Relaxed surfaces of Co4B4La7Zn4NaLi (I4mm)

Miller indices refer to the conventional cell with roughly a = 3.6 Å, c = 68.0 Å. A slab's termination, or an adsorbate's site, needn't be the most stable one. Unless it was free, the lattice is the bulk crystal's, which may come from another functional.

A (001) slab (4 B, 4 Co, 7 La, 1 Li, 1 Na and 4 Zn atoms), relaxed in r2SCAN+rVV10 with the first 16 atoms held:
21
Lattice="3.582 0 0 0 3.582 0 0 0 46.4937" pbc="T T F"
La 0 0 12.659
Zn 1.791 1.791 14.536
La 0 0 16.683
B 1.791 1.791 18.288
Co 1.791 0 19.148
Co 0 1.791 19.148
B 0 0 20.012
La 1.791 1.791 21.623
Zn 0 0 23.731
La 1.791 1.791 25.676
Zn 0 0 27.622
La 1.791 1.791 29.727
B 0 0 31.34
Co 1.791 0 32.205
Co 0 1.791 32.205
B 1.791 1.791 33.065
Na 0 0 7.83
Li 1.791 1.791 10.032
La 0 0 34.666
Zn 1.791 1.791 36.83
La 0 0 38.626

A (110) slab (20 B, 20 Co, 35 La, 5 Li, 5 Na and 20 Zn atoms), relaxed in r2SCAN+rVV10 with the first 25 atoms held:
105
Lattice="5.0657 0 0 -2.5328 33.9646 0 0 0 28.3042" pbc="T T F"
Co 1.266 0.037 12.886
Co 3.799 0.037 12.886
Co -1.266 20.945 12.886
Co 1.266 20.945 12.886
B 2.533 0.898 14.152
La 0 2.501 14.152
Zn 2.533 4.66 14.152
La 0 6.506 14.152
Na 2.533 9.617 14.152
Li 0 11.84 14.152
La 2.533 14.456 14.152
Zn 0 16.333 14.152
La 2.533 18.48 14.152
B 0 20.085 14.152
B 2.533 21.81 14.152
La 0 23.421 14.152
Zn 2.533 25.528 14.152
La 0 27.473 14.152
Zn 2.533 29.419 14.152
La 0 31.524 14.152
B 2.533 33.138 14.152
Co 1.266 0.037 15.419
Co 3.799 0.037 15.419
Co -1.266 20.945 15.419
Co 1.266 20.945 15.419
Co -1.265 20.954 7.944
Co 1.265 20.954 7.944
La 2.533 18.736 8.556
La 0 23.18 8.619
La 0 2.235 8.949
Na 2.533 9.561 8.893
La 0 27.44 8.908
La 0 6.286 9.032
La 0 31.747 8.959
La 2.533 14.688 9.059
B 0 20.12 9.148
B 2.533 21.785 9.152
Zn 2.533 4.571 9.267
Li 0 11.943 9.298
Zn 0 16.41 9.279
Zn 2.533 25.529 9.266
Zn 2.533 29.471 9.252
B 2.533 1.018 9.401
B 2.533 32.937 9.412
Co 1.264 0.011 10.387
Co 3.802 0.011 10.387
Co -1.269 20.948 10.4
Co 1.269 20.948 10.4
Zn 0 29.405 11.248
Zn 0 25.517 11.251
Li 2.533 11.878 11.419
Zn 0 4.631 11.469
Na 0 9.54 11.523
Zn 2.533 16.378 11.478
B 0 0.963 11.627
La 0 18.462 11.594
B 2.533 20.069 11.635
B 0 21.832 11.631
La 2.533 23.448 11.616
B 0 33.052 11.64
La 2.533 2.567 11.68
La 2.533 6.547 11.698
La 0 14.455 11.73
La 2.533 27.489 11.668
La 2.533 31.445 11.717
La 2.533 6.539 16.594
La 0 14.463 16.612
La 0 18.424 16.62
La 2.533 23.495 16.59
La 2.533 27.45 16.634
B 0 0.91 16.669
La 2.533 2.525 16.713
B 2.533 20.02 16.678
B 0 21.892 16.668
La 2.533 31.494 16.684
B 0 33.112 16.671
Zn 0 4.63 16.799
Na 0 9.53 16.778
Li 2.533 11.873 16.879
Zn 2.533 16.377 16.863
Zn 0 29.423 17.048
Zn 0 25.534 17.058
Co 1.264 0.03 17.903
Co 3.802 0.03 17.903
Co -1.268 20.966 17.92
Co 1.268 20.966 17.92
B 0 19.954 18.906
B 2.533 22.001 18.896
Zn 2.533 4.56 19.035
Li 0 11.909 18.991
Zn 0 16.415 19.045
Zn 2.533 29.411 19.034
Zn 2.533 25.472 19.052
B 2.533 33.155 19.149
B 2.533 0.851 19.156
La 0 6.221 19.268
La 2.533 14.621 19.258
La 2.533 18.734 19.348
La 0 23.193 19.349
Na 2.533 9.528 19.409
La 0 27.503 19.395
La 0 31.757 19.677
La 0 2.232 19.768
Co 1.269 0.016 20.36
Co 3.796 0.016 20.36

A (1 0 11) slab (16 B, 16 Co, 28 La, 4 Li, 4 Na and 16 Zn atoms), relaxed in r2SCAN+rVV10 with the first 36 atoms held:
84
Lattice="3.582 0 0 -1.791 39.2647 0 0 0 29.238" pbc="T T F"
B 0 1.199 12.116
Zn 0 22.628 12.123
Zn 1.791 11.968 12.151
Co 1.791 1.943 12.547
La 1.791 19.861 12.588
La 0 9.387 12.724
Co 1.791 16.831 12.901
La 0 38.176 12.859
Zn 1.791 6.805 13.297
B 0 17.576 13.333
Zn 1.791 35.421 13.331
La 0 4.084 13.789
La 0 32.899 13.939
B 1.791 15.185 14.017
Co 0 1.044 14.096
Li 1.791 29.737 14.176
B 1.791 1.792 14.53
Co 0 15.933 14.45
La 1.791 23.326 14.598
Na 0 26.915 14.61
La 0 12.891 14.756
Zn 1.791 10.171 15.249
Zn 0 20.831 15.221
B 1.791 38.666 15.214
Co 1.791 0.145 15.646
La 1.791 18.064 15.687
La 0 7.589 15.822
Co 1.791 15.034 16
La 0 36.379 15.958
Zn 1.791 5.008 16.396
B 0 15.779 16.432
Zn 1.791 33.623 16.43
La 0 2.287 16.888
La 0 31.102 17.038
B 1.791 13.388 17.115
Co 1.791 38.511 17.195
B 1.791 19.119 7.943
Co 0 19.492 8.408
La 0 16.688 8.536
B 0 3.441 9.138
Zn 1.791 13.994 9.143
La 1.791 21.527 9.36
Co 1.791 3.756 9.606
La 0 11.391 9.601
La 1.791 0.993 9.705
Co 1.791 18.666 9.898
Zn 1.791 8.79 10.249
B 0 19.393 10.338
Zn 1.791 37.566 10.295
La 0 5.899 10.493
B 1.791 16.949 10.894
La 0 35.046 10.852
Co 0 2.918 11.087
Li 1.791 31.677 11.131
Co 0 17.709 11.372
B 1.791 3.631 11.521
Na 0 28.682 11.489
La 0 14.705 11.684
La 1.791 25.006 11.745
Co 0 14.075 17.494
B 1.791 0.024 17.644
Li 1.791 28.081 17.572
La 1.791 21.433 17.728
Na 0 25.091 17.792
La 0 11.116 18.139
Zn 1.791 8.263 18.285
Zn 0 18.827 18.301
B 1.791 36.895 18.302
Co 0 37.619 18.691
La 0 5.671 18.931
La 1.791 16.061 18.937
Co 1.791 13.25 18.997
Zn 1.791 32.302 19.164
Zn 1.791 3.092 19.379
B 0 13.624 19.454
La 0 34.79 19.699
La 0 0.403 19.999
La 0 30.037 20.06
Co 1.791 36.929 20.23
Li 1.791 26.776 20.356
La 1.791 19.408 20.652
B 0 37.33 20.682
Na 0 23.173 20.811
Zn 0 17.073 21.543

A (118) slab (20 B, 20 Co, 35 La, 5 Li, 5 Na and 20 Zn atoms), relaxed in r2SCAN+rVV10 with the first 44 atoms held:
105
Lattice="5.0657 0 0 2.5328 35.4434 0 0 0 29.0092" pbc="T T F"
Na 2.533 7.768 12.039
La 5.066 16.985 12.145
La 5.066 26.327 12.288
La 2.533 0.225 12.432
B 2.533 18.523 12.604
Li 5.066 9.898 12.674
Zn 2.533 28.191 12.845
Co 3.799 32.945 12.941
Co 6.332 32.945 12.941
Zn 5.066 2.294 13.049
B 5.066 20.176 13.097
La 2.533 12.405 13.422
La 5.066 30.208 13.446
La 2.533 4.063 13.577
La 2.533 21.719 13.557
B 2.533 31.755 13.908
Zn 5.066 14.203 13.958
Co 3.799 18.985 14.063
Co 6.332 18.985 14.063
Zn 5.066 23.739 14.16
B 5.066 33.408 14.401
Na 5.066 7.044 14.466
La 2.533 16.261 14.572
La 2.533 25.603 14.716
La 2.533 34.944 14.859
B 5.066 17.799 15.031
Li 2.533 9.174 15.101
Zn 5.066 27.467 15.272
Co 3.799 32.221 15.368
Co 6.332 32.221 15.368
Zn 2.533 1.57 15.476
B 2.533 19.452 15.524
La 5.066 11.681 15.849
La 2.533 29.484 15.874
La 5.066 3.339 16.004
La 5.066 20.995 15.984
B 5.066 31.031 16.335
Zn 2.533 13.479 16.386
Co 3.799 18.261 16.49
Co 6.332 18.261 16.49
Zn 2.533 23.015 16.587
B 2.533 32.684 16.828
Na 2.533 6.32 16.893
La 5.066 15.537 16.999
Li 5.066 11.552 7.994
La 2.533 22.987 8.424
B 5.066 21.761 8.501
La 2.533 14.281 8.599
La 2.533 18.18 9.219
Zn 5.066 15.782 9.306
Co 3.858 20.565 9.321
Co 6.274 20.565 9.321
Zn 5.066 25.051 9.45
Na 5.066 8.56 9.575
La 5.066 0.725 9.653
B 5.066 34.924 9.748
La 2.533 27.13 9.867
Li 2.533 10.813 10.016
B 5.066 19.304 10.222
Zn 5.066 28.965 10.582
La 2.533 31.325 10.582
Co 3.853 33.76 10.594
Co 6.279 33.76 10.594
Zn 2.533 2.785 10.716
B 2.533 20.96 10.706
La 5.066 4.507 11.024
La 5.066 13.096 11.022
La 5.066 22.474 11.202
Zn 2.533 24.5 11.405
Zn 2.533 15.004 11.454
B 5.066 32.496 11.503
Co 3.794 19.706 11.664
Co 6.337 19.706 11.664
B 2.533 34.173 11.985
La 5.066 24.914 17.082
Li 5.066 8.572 17.375
B 2.533 17.031 17.447
La 5.066 34.176 17.375
Co 3.791 31.488 17.771
Co 6.34 31.488 17.771
B 5.066 18.705 17.929
Zn 5.066 0.739 17.983
Zn 2.533 26.696 18.026
La 5.066 28.72 18.227
La 2.533 11.187 18.325
La 2.533 2.59 18.373
Zn 5.066 12.944 18.706
B 2.533 30.225 18.723
Co 3.853 17.442 18.838
Co 6.278 17.442 18.838
La 2.533 19.878 18.847
Zn 5.066 22.267 18.824
B 5.066 31.867 19.22
Na 5.066 5.388 19.535
La 2.533 24.07 19.548
B 5.066 16.275 19.683
La 2.533 15.024 19.754
Zn 5.066 26.134 19.96
Co 3.857 30.607 20.112
Co 6.274 30.607 20.112
Zn 5.066 35.434 20.165
La 2.533 32.981 20.262
La 5.066 1.434 20.82
B 5.066 29.41 20.935
La 2.533 28.187 21.011

A (109) slab (16 B, 16 Co, 28 La, 4 Li, 4 Na and 16 Zn atoms), relaxed in r2SCAN+rVV10 with the first 38 atoms held:
84
Lattice="3.582 0 0 -1.791 37.5954 0 0 0 30.1994" pbc="T T F"
Co 0 7.404 12.301
La 1.791 24.497 12.483
B 1.791 8.185 12.671
Zn 1.791 16.595 12.698
La 1.791 0.006 12.755
Co 1.791 21.503 13.045
Li 1.791 34.47 13.251
B 0 22.281 13.414
La 0 14.069 13.481
B 0 5.859 13.55
Co 1.791 6.636 13.919
Na 0 31.694 13.916
La 1.791 28.116 14.2
Zn 1.791 11.544 14.265
B 1.791 19.955 14.292
La 1.791 3.641 14.48
Co 0 20.735 14.663
La 0 8.873 14.98
Zn 0 25.68 15.027
Zn 0 0.934 15.177
La 0 17.729 15.218
Co 0 5.868 15.537
La 1.791 22.962 15.719
B 1.791 6.649 15.907
Zn 1.791 15.059 15.934
La 0 36.066 15.991
Co 1.791 19.968 16.281
Li 1.791 32.935 16.487
B 0 20.745 16.65
La 0 12.534 16.717
B 0 4.324 16.786
Co 1.791 5.1 17.155
Na 0 30.158 17.152
La 1.791 26.58 17.436
Zn 1.791 10.008 17.501
B 1.791 18.419 17.528
La 1.791 2.105 17.716
Co 0 19.2 17.899
B 1.79 23.278 7.907
Co -0.001 23.712 8.329
La -0.002 20.943 8.718
La 1.797 25.825 9.03
Zn 1.791 18.305 9.556
La 1.795 1.392 9.895
Co 1.791 23.061 9.899
La 0.001 15.755 10.221
B 0 7.743 10.337
B 0 23.828 10.264
Li 1.792 35.882 10.271
Na 0 33.002 10.625
Co 1.791 8.126 10.765
B 1.791 21.447 11.042
Zn 1.791 13.203 11.079
La 1.79 5.326 11.173
La 1.788 29.464 11.227
Co 0 22.245 11.449
La 0.002 10.344 11.498
Zn 0 27.079 11.593
Zn 0.002 2.627 11.953
La 0 19.275 12.011
La 0 7.308 18.206
Zn 0 24.027 18.218
Zn 1.792 37.146 18.485
La -0.003 16.265 18.69
Co 0 4.326 18.753
Zn 1.79 13.378 19.129
La 1.793 21.298 19.114
B 1.791 5.112 19.168
La 0 34.701 19.157
Co 1.791 18.469 19.434
B 0 2.718 19.923
B 0 18.918 19.852
La 0 10.805 19.972
Co 1.791 3.472 20.294
Na -0.001 28.61 20.373
La 1.79 24.808 20.515
Zn 1.791 8.232 20.674
Li 1.791 32.213 20.873
La 1.795 0.622 21.167
La 0 5.569 21.493
Zn 0 22.563 21.615
Zn 1.792 35.066 21.559
Co -0.001 2.799 21.854
B 1.79 3.195 22.279

A (001) slab (4 B, 4 Co, 7 La, 1 Li, 1 Na and 4 Zn atoms), relaxed in r2SCAN+rVV10 with the first 17 atoms held:
21
Lattice="3.582 0 0 0 3.582 0 0 0 47.3813" pbc="T T F"
Zn 0 0 12.312
La 1.791 1.791 14.459
B 0 0 16.065
Co 1.791 0 16.925
Co 0 1.791 16.925
B 1.791 1.791 17.789
La 0 0 19.4
Zn 1.791 1.791 21.507
La 0 0 23.452
Zn 1.791 1.791 25.398
La 0 0 27.503
B 1.791 1.791 29.117
Co 1.791 0 29.981
Co 0 1.791 29.981
B 0 0 30.842
La 1.791 1.791 32.445
Zn 0 0 34.605
Li 0 0 7.731
La 1.791 1.791 10.432
La 1.791 1.791 36.459
Na 0 0 39.499

A (110) slab (20 B, 20 Co, 35 La, 5 Li, 5 Na and 20 Zn atoms), relaxed in r2SCAN+rVV10 with the first 42 atoms held:
105
Lattice="5.0657 0 0 -2.5328 33.9646 0 0 0 27.0378" pbc="T T F"
Co 1.266 0.037 11.619
Co 3.799 0.037 11.619
Co -1.266 20.945 11.619
Co 1.266 20.945 11.619
B 2.533 0.898 12.886
La 0 2.501 12.886
Zn 2.533 4.66 12.886
La 0 6.506 12.886
Na 2.533 9.617 12.886
Li 0 11.84 12.886
La 2.533 14.456 12.886
Zn 0 16.333 12.886
La 2.533 18.48 12.886
B 0 20.085 12.886
B 2.533 21.81 12.886
La 0 23.421 12.886
Zn 2.533 25.528 12.886
La 0 27.473 12.886
Zn 2.533 29.419 12.886
La 0 31.524 12.886
B 2.533 33.138 12.886
Co 1.266 0.037 14.152
Co 3.799 0.037 14.152
Co -1.266 20.945 14.152
Co 1.266 20.945 14.152
B 0 0.898 15.419
La 2.533 2.501 15.419
Zn 0 4.66 15.419
La 2.533 6.506 15.419
Na 0 9.617 15.419
Li 2.533 11.84 15.419
La 0 14.456 15.419
Zn 2.533 16.333 15.419
La 0 18.48 15.419
B 2.533 20.085 15.419
B 0 21.81 15.419
La 2.533 23.421 15.419
Zn 0 25.528 15.419
La 2.533 27.473 15.419
Zn 0 29.419 15.419
La 2.533 31.524 15.419
B 0 33.138 15.419
Na 2.533 9.574 7.64
La 0 27.47 7.585
La 0 2.241 7.681
La 2.533 18.736 7.685
La 0 23.18 7.682
La 0 31.766 7.687
La 0 6.296 7.766
La 2.533 14.618 7.772
Zn 2.533 4.572 7.993
Zn 0 16.422 7.977
Zn 2.533 25.468 7.962
Zn 2.533 29.474 7.961
B 2.533 1.031 8.137
Li 0 11.908 8.061
B 0 19.945 8.133
B 2.533 21.995 8.141
B 2.533 32.947 8.144
Co 1.263 0.019 9.121
Co 3.802 0.019 9.121
Co -1.268 20.961 9.117
Co 1.268 20.961 9.117
Zn 0 25.54 9.949
Zn 0 29.4 9.948
Zn 0 4.632 10.199
Li 2.533 11.881 10.172
Zn 2.533 16.381 10.167
Na 0 9.537 10.274
B 0 0.966 10.363
La 2.533 2.571 10.42
La 2.533 6.545 10.42
La 0 14.478 10.408
La 0 18.422 10.425
B 2.533 20.019 10.36
B 0 21.89 10.366
La 2.533 23.497 10.445
La 2.533 27.471 10.36
La 2.533 31.444 10.447
B 0 33.055 10.368
Co 1.263 0.035 16.651
Co 3.802 0.035 16.651
Co -1.268 20.944 16.651
Co 1.268 20.944 16.651
Li 0 11.915 17.73
Zn 2.533 4.491 17.802
Zn 0 16.461 17.794
Zn 2.533 25.49 17.781
Zn 2.533 29.448 17.781
B 2.533 0.867 17.902
La 2.533 14.695 17.918
B 0 20.103 17.901
B 2.533 21.79 17.9
La 0 27.469 17.903
B 2.533 33.149 17.897
La 0 6.176 17.98
Na 2.533 9.511 18.066
La 0 23.191 18.389
La 0 31.744 18.379
La 0 2.228 18.526
La 2.533 18.738 18.496
Co 1.274 0.014 19.102
Co 3.792 0.014 19.102
Co -1.26 20.956 19.101
Co 1.26 20.956 19.101

A (1 1 10) slab (20 B, 20 Co, 35 La, 5 Li, 5 Na and 20 Zn atoms), relaxed in r2SCAN+rVV10 with the first 47 atoms held:
105
Lattice="5.0657 0 0 0 36.2488 0 0 0 29.4751" pbc="T T F"
B 0 13.51 12.16
La 0 35.266 12.162
La 2.533 21.317 12.368
La 0 7.351 12.566
B 0 29.126 12.576
B 2.533 15.126 12.762
Zn 0 23.14 13.047
La 2.533 30.628 13.136
Na 2.533 1.932 13.249
Zn 2.533 9.109 13.222
La 0 16.635 13.325
Co 1.266 27.877 13.462
Co 3.799 27.877 13.462
Co 1.266 13.873 13.647
Co 3.799 13.873 13.647
La 2.533 25.113 13.783
Zn 0 32.652 13.891
Li 0 4.015 14.026
La 0 11.121 13.972
Zn 2.533 18.61 14.061
B 0 26.625 14.347
B 2.533 12.625 14.533
La 2.533 34.381 14.535
La 0 20.432 14.741
La 2.533 6.466 14.94
B 2.533 28.241 14.949
B 0 14.241 15.135
Zn 2.533 22.256 15.421
La 0 29.743 15.509
Na 0 1.047 15.622
Zn 0 8.225 15.595
La 2.533 15.75 15.698
Co 1.266 26.992 15.835
Co 3.799 26.992 15.835
Co 1.266 12.988 16.02
Co 3.799 12.988 16.02
La 0 24.228 16.156
La 2.533 10.236 16.345
Zn 2.533 31.767 16.264
Li 2.533 3.13 16.399
Zn 0 17.725 16.434
B 2.533 25.74 16.72
B 0 11.74 16.906
La 0 33.496 16.909
La 2.533 19.547 17.114
La 0 5.581 17.313
B 0 27.356 17.322
La 0 9.602 7.895
B 2.533 17.072 8.288
La 0 18.292 8.293
Zn 2.533 11.031 8.63
La 0 13.466 8.707
Co 1.325 15.819 9.026
Co 3.74 15.819 9.026
Li 0 6.015 9.245
Zn 2.533 20.25 9.446
B 2.533 14.495 9.827
La 0 22.298 10.003
La 2.533 8.34 10.255
B 0 16.1 10.44
B 2.533 30.103 10.414
La 0 31.368 10.473
Na 0 2.942 10.81
Zn 0 10.161 10.771
Zn 2.533 24.074 10.84
La 2.533 17.566 11.037
La 0 26.435 10.989
Co 1.325 28.864 11.168
Co 3.741 28.864 11.168
Co 1.258 14.77 11.299
Co 3.808 14.77 11.299
Zn 0 19.576 11.375
La 2.533 12.071 11.514
Li 2.533 4.973 11.629
Zn 2.533 33.427 11.637
B 2.533 27.538 11.99
B 2.533 13.328 17.49
Zn 2.533 7.46 17.84
Na 2.533 0.049 18.048
La 2.533 28.797 17.968
Zn 0 21.289 18.109
Co 1.258 26.097 18.182
Co 3.808 26.097 18.182
Co 1.325 12.002 18.314
Co 3.741 12.002 18.314
La 2.533 23.301 18.445
La 0 14.43 18.492
Li 0 2.196 18.63
Zn 2.533 16.792 18.642
Zn 0 30.748 18.709
La 0 9.508 19.011
B 0 24.765 19.04
B 2.533 10.762 19.068
La 2.533 32.538 19.242
La 0 18.565 19.478
B 2.533 26.368 19.654
Zn 2.533 20.614 20.034
Co 1.325 25.043 20.454
Co 3.741 25.043 20.454
Na 0 35.165 20.616
La 0 27.387 20.786
Zn 2.533 29.816 20.85
La 0 22.57 21.189
B 2.533 23.791 21.195
La 0 31.205 21.601

A (112) slab (20 B, 20 Co, 35 La, 5 Li, 5 Na and 20 Zn atoms), relaxed in r2SCAN+rVV10 with the first 39 atoms held:
105
Lattice="5.0657 0 0 0 34.0589 0 0 0 28.1038" pbc="T T F"
La 2.533 31.248 11.81
B 0 32.857 11.93
B 2.533 0.519 12.058
La 0 2.117 12.177
Zn 2.533 4.271 12.338
Co 1.266 20.605 12.286
Co 3.799 20.605 12.286
La 0 6.112 12.475
Na 2.533 9.214 12.706
Li 0 11.431 12.872
La 2.533 14.04 13.066
Zn 0 15.911 13.206
Co 1.266 33.625 13.257
Co 3.799 33.625 13.257
La 2.533 18.052 13.365
B 0 19.653 13.485
B 2.533 21.372 13.613
La 0 22.979 13.733
Zn 2.533 25.08 13.89
La 0 27.02 14.034
Zn 2.533 28.961 14.179
La 0 31.06 14.335
B 2.533 32.669 14.455
B 0 0.33 14.584
La 2.533 1.929 14.703
Co 1.266 20.416 14.812
Co 3.799 20.416 14.812
Zn 0 4.083 14.864
La 2.533 5.923 15.001
Na 0 9.025 15.232
Li 2.533 11.243 15.397
La 0 13.851 15.592
Zn 2.533 15.723 15.732
Co 1.266 33.437 15.783
Co 3.799 33.437 15.783
La 0 17.864 15.891
B 2.533 19.465 16.011
B 0 21.184 16.139
La 2.533 22.791 16.259
Li 0 11.871 8.028
La 2.533 14.665 7.975
La 2.533 18.71 8.198
Zn 0 16.385 8.342
Co 1.26 33.98 8.317
Co 3.805 33.98 8.317
La 0 23.141 8.54
B 0 19.879 8.742
La 0 27.442 8.809
La 0 31.704 8.842
B 2.533 21.919 8.901
Zn 2.533 25.397 9.005
La 2.533 2.082 9.067
Zn 2.533 29.326 9.317
B 2.533 33.061 9.457
B 0 0.675 9.579
Co 1.268 20.814 9.798
Co 3.797 20.814 9.798
La 2.533 5.954 9.883
Zn 0 4.284 9.954
Na 0 9.247 10.112
Li 2.533 11.649 10.153
Zn 2.533 16.152 10.54
La 0 14.169 10.568
Co 1.269 33.811 10.764
Co 3.796 33.811 10.764
La 0 18.166 10.902
B 2.533 19.776 10.963
Zn 0 25.308 10.997
B 0 21.645 11.114
La 2.533 23.24 11.312
Zn 0 29.193 11.29
La 2.533 27.196 11.562
La 2.533 26.842 16.507
Zn 0 24.842 16.781
La 2.533 30.8 16.759
B 0 32.397 16.955
B 2.533 0.212 17.104
Zn 0 28.731 17.071
La 0 1.826 17.161
Co 1.268 20.227 17.304
Co 3.797 20.227 17.304
Zn 2.533 3.867 17.525
La 0 5.845 17.477
Li 0 11.135 17.777
Na 2.533 8.821 17.905
La 2.533 13.918 18.134
Zn 0 15.665 18.103
Co 1.269 33.231 18.269
Co 3.797 33.231 18.269
B 0 19.292 18.484
B 2.533 20.968 18.615
Zn 2.533 24.708 18.752
La 2.533 17.881 18.97
Zn 2.533 28.641 19.065
La 0 22.323 19.23
B 2.533 32.126 19.167
B 0 0.11 19.32
La 0 26.596 19.258
La 0 30.902 19.528
Zn 0 3.625 19.71
Co 1.261 20.042 19.748
Co 3.804 20.042 19.748
La 2.533 1.285 19.866
La 2.533 5.304 20.102
Na 0 8.544 20.387

A (107) slab (16 B, 16 Co, 28 La, 4 Li, 4 Na and 16 Zn atoms), relaxed in r2SCAN+rVV10 with the first 35 atoms held:
84
Lattice="3.582 0 0 -1.791 36.2045 0 0 0 29.5829" pbc="T T F"
Zn 1.791 22.088 12.187
Co 1.791 17.168 12.28
Li 0 7.387 12.488
La 0 28.333 12.583
La 1.791 33.589 12.614
La 1.791 14.236 13.107
La 0 19.491 13.137
Na 1.791 4.681 13.398
Co 1.791 30.658 13.441
Zn 1.791 25.738 13.534
B 0 31.465 13.739
La 0 1.142 14.001
Zn 0 11.601 14.044
Co 0 16.548 13.96
B 1.791 17.359 14.26
La 0 23.292 14.541
B 1.791 29.227 14.822
Zn 0 34.995 15.042
La 1.791 9.221 15.074
Co 0 30.037 15.121
B 0 15.122 15.343
Zn 1.791 20.847 15.547
Co 1.791 15.928 15.641
Li 0 6.146 15.848
La 0 27.093 15.943
La 1.791 32.349 15.975
La 1.791 12.995 16.467
La 0 18.25 16.498
Na 1.791 3.44 16.759
Co 1.791 29.417 16.802
Zn 1.791 24.498 16.895
B 0 30.225 17.1
Co 0 15.308 17.321
Zn 0 10.361 17.404
La 1.791 36.106 17.361
La 0 25.523 8.147
B 1.79 32.012 8.174
Co -0.001 32.494 8.558
La 1.792 11.667 8.66
B 0 17.949 8.661
Co 1.791 18.391 9.066
Zn 1.792 23.206 9.092
La -0.002 29.735 9.118
La 1.799 34.639 9.059
La 0.002 20.592 9.335
Li 0.004 8.613 9.395
La 1.791 15.668 9.617
Na 1.793 5.718 9.976
Zn 1.791 27.177 10.031
Co 1.791 31.957 10.17
B 0 32.743 10.477
Zn 0.001 13.131 10.582
Co 0 17.871 10.672
La 0.001 2.238 10.935
B 1.791 18.622 10.964
La 0 24.647 11.183
B 1.791 30.435 11.445
Zn 0.002 36.09 11.505
La 1.794 10.684 11.571
Co 0 31.253 11.779
B 0 16.359 11.958
B 1.791 16.119 17.646
La 0 21.986 18.01
B 1.791 27.924 18.089
La 1.793 8.044 18.413
Co 0 28.69 18.396
Zn 0 33.59 18.387
B 0 13.812 18.622
Co 1.791 14.598 18.924
Zn 1.79 19.533 18.946
La -0.005 25.879 19.478
La 1.791 30.91 19.512
La 0 16.821 19.926
La 1.788 11.834 19.995
Co 1.792 28.109 19.989
Na 1.792 2.23 20.105
Zn 1.79 22.969 20.347
B 0.001 28.569 20.376
Co 0 14.09 20.535
La 1.791 34.608 20.578
Li 0.004 5.988 20.659
Zn 0.002 8.835 20.712
B 1.791 14.523 20.916
Zn 0 32.47 21.855

A (116) slab (20 B, 20 Co, 35 La, 5 Li, 5 Na and 20 Zn atoms), relaxed in r2SCAN+rVV10 with the first 35 atoms held:
105
Lattice="5.0657 0 0 0 34.8042 0 0 0 28.0001" pbc="T T F"
La 0 3.031 11.894
La 0 15.269 12.037
Zn 2.533 26.497 11.953
B 2.533 16.836 12.387
La 0 28.551 12.413
Na 2.533 6.067 12.573
B 0 18.519 12.763
B 2.533 30.126 12.765
Li 0 8.237 13.059
La 2.533 20.091 13.115
B 0 31.809 13.141
La 2.533 33.374 13.491
La 2.533 10.79 13.63
Zn 0 22.147 13.575
Co 1.266 17.398 13.811
Co 3.799 17.398 13.811
Zn 0 0.677 13.963
Zn 0 12.621 14.04
La 2.533 24.045 14
Co 1.266 30.693 14.189
Co 3.799 30.693 14.189
La 2.533 2.478 14.366
Zn 0 25.944 14.425
La 2.533 14.716 14.508
B 0 16.283 14.859
La 2.533 27.998 14.884
Na 0 5.514 15.045
B 2.533 17.966 15.235
B 0 29.573 15.237
Li 2.533 7.684 15.53
La 0 19.538 15.587
B 2.533 31.256 15.613
Zn 2.533 21.594 16.047
La 0 32.821 15.963
La 0 10.237 16.102
La 2.533 20.983 7.9
B 0 19.76 8.061
La 2.533 34.216 8.229
Li 0 9.456 8.318
B 0 32.997 8.441
La 2.533 12.25 8.718
Zn 0 23.138 8.81
Co 1.208 18.63 8.966
Co 3.857 18.63 8.966
Zn 0 1.551 9.129
La 2.533 16.233 9.054
La 2.533 25.224 9.079
La 2.533 3.27 9.232
Zn 0 13.823 9.309
Co 1.212 31.886 9.351
Co 3.854 31.886 9.351
La 2.533 29.463 9.487
Zn 0 27.08 9.671
Na 0 6.51 10.003
B 0 17.439 9.957
B 2.533 19.126 10.318
B 0 30.684 10.336
Li 2.533 8.864 10.381
La 0 20.672 10.704
B 2.533 32.404 10.702
Zn 2.533 22.703 10.767
La 0 33.952 11.071
La 0 11.279 11.217
Zn 2.533 1.192 11.314
Co 1.271 17.948 11.366
Co 3.795 17.948 11.366
Zn 2.533 13.226 11.493
La 0 24.562 11.593
Co 1.268 31.228 11.744
Co 3.798 31.228 11.744
Co 1.269 16.858 16.256
Co 3.797 16.858 16.256
La 0 23.529 16.407
Zn 2.533 0.09 16.511
Co 1.272 30.143 16.634
Co 3.794 30.143 16.634
Zn 2.533 12.097 16.714
La 0 2.013 16.785
La 0 14.134 16.924
Zn 2.533 25.385 17.235
B 2.533 15.679 17.299
La 0 27.42 17.297
Na 2.533 4.913 17.671
B 0 17.395 17.665
B 2.533 28.964 17.68
Li 0 7.209 17.868
B 0 30.648 18.042
Zn 0 21.009 18.329
La 2.533 18.614 18.516
Co 1.211 16.192 18.649
Co 3.854 16.192 18.649
La 2.533 9.895 18.699
Zn 0 34.272 18.692
Zn 0 11.697 18.855
La 2.533 22.861 18.922
Co 1.209 29.459 19.033
Co 3.857 29.459 19.033
La 2.533 31.851 18.96
Zn 0 24.951 19.19
La 2.533 1.007 19.299
B 0 15.075 19.557
La 2.533 13.848 19.745
B 0 28.331 19.942
Na 0 4.193 20.07
La 2.533 27.106 20.101
